Relaxed structures: Fd-3m Ge(100) on P4mm BaTiO3(100)

1 cell of Ge(100) on 1 of BaTiO3(100), with [01-1] along [010]; the film is strained by +0.9% and −0.6% in the plane and −0.1% along its normal. The learned potential PET-MAD placed the film on the substrate, for up to three pairs of terminations. DFT then relaxed up to 6 Å on each side of the interface, with the rest of the substrate held and the rest of the film rigid, and the same atoms of each slab alone.

The strained slab of Fd-3m Ge(100) alone (Ge16H2), relaxed in r2SCAN+rVV10:
18
Lattice="3.9762 0 0 0 4.0379 0 0 0 35.84" pbc="T T F"
Ge 2.11 0.866 6.994
Ge 0.122 0.003 8.205
Ge 0.12 2.056 9.674
Ge 2.108 2.051 11.118
Ge 2.106 0.035 12.532
Ge 0.118 0.036 13.957
Ge 0.118 2.054 15.359
Ge 2.106 2.055 16.783
Ge 2.106 0.035 18.186
Ge 0.118 0.036 19.61
Ge 0.118 2.054 21.012
Ge 2.106 2.055 22.437
Ge 2.111 0.036 23.84
Ge 0.124 0.037 25.27
Ge 0.124 2.056 26.665
Ge 2.114 2.067 28.051
H 2.111 0.876 28.995
H 2.108 3.269 28.98

The interface (Ba5Ge16H2O15Ti5), relaxed in r2SCAN+rVV10:
43
Lattice="3.9762 0 0 0 4.0379 0 0 0 56" pbc="T T F"
O 0.096 1.929 7.113
O 2.035 3.887 7.135
Ti 1.912 2.096 7.245
Ba 3.957 0.009 9.046
O 2.011 1.966 9.125
O 0.048 1.962 11.113
Ti 1.919 2.101 11.131
O 2.007 3.935 11.115
Ba 0 0.013 13.099
O 1.988 1.974 13.099
O 0 1.974 15.087
Ti 1.988 2.087 15.087
O 1.988 3.953 15.087
Ba 0 0.013 17.075
O 1.988 1.974 17.075
O 0 1.974 19.063
Ti 1.988 2.087 19.063
O 1.988 3.953 19.063
Ba 3.973 0.01 21.042
O 1.991 1.974 21.048
Ti 1.967 2.08 23.037
O 1.993 3.955 23.043
O 0.014 1.983 23.05
Ba 3.973 0.062 24.983
O 1.993 1.904 25.02
Ge 1.988 2.463 26.946
Ge 0 1.554 28.152
Ge 0.002 3.576 29.595
Ge 1.99 3.615 31.029
Ge 1.99 1.593 32.44
Ge 0.002 1.594 33.865
Ge 0.002 3.612 35.267
Ge 1.99 3.613 36.692
Ge 1.99 1.593 38.094
Ge 0.002 1.594 39.518
Ge 0.002 3.612 40.92
Ge 1.99 3.613 42.345
Ge 1.995 1.594 43.748
Ge 0.008 1.595 45.178
Ge 0.008 3.615 46.573
Ge 1.998 3.625 47.96
H 1.992 0.789 48.889
H 1.995 2.434 48.903
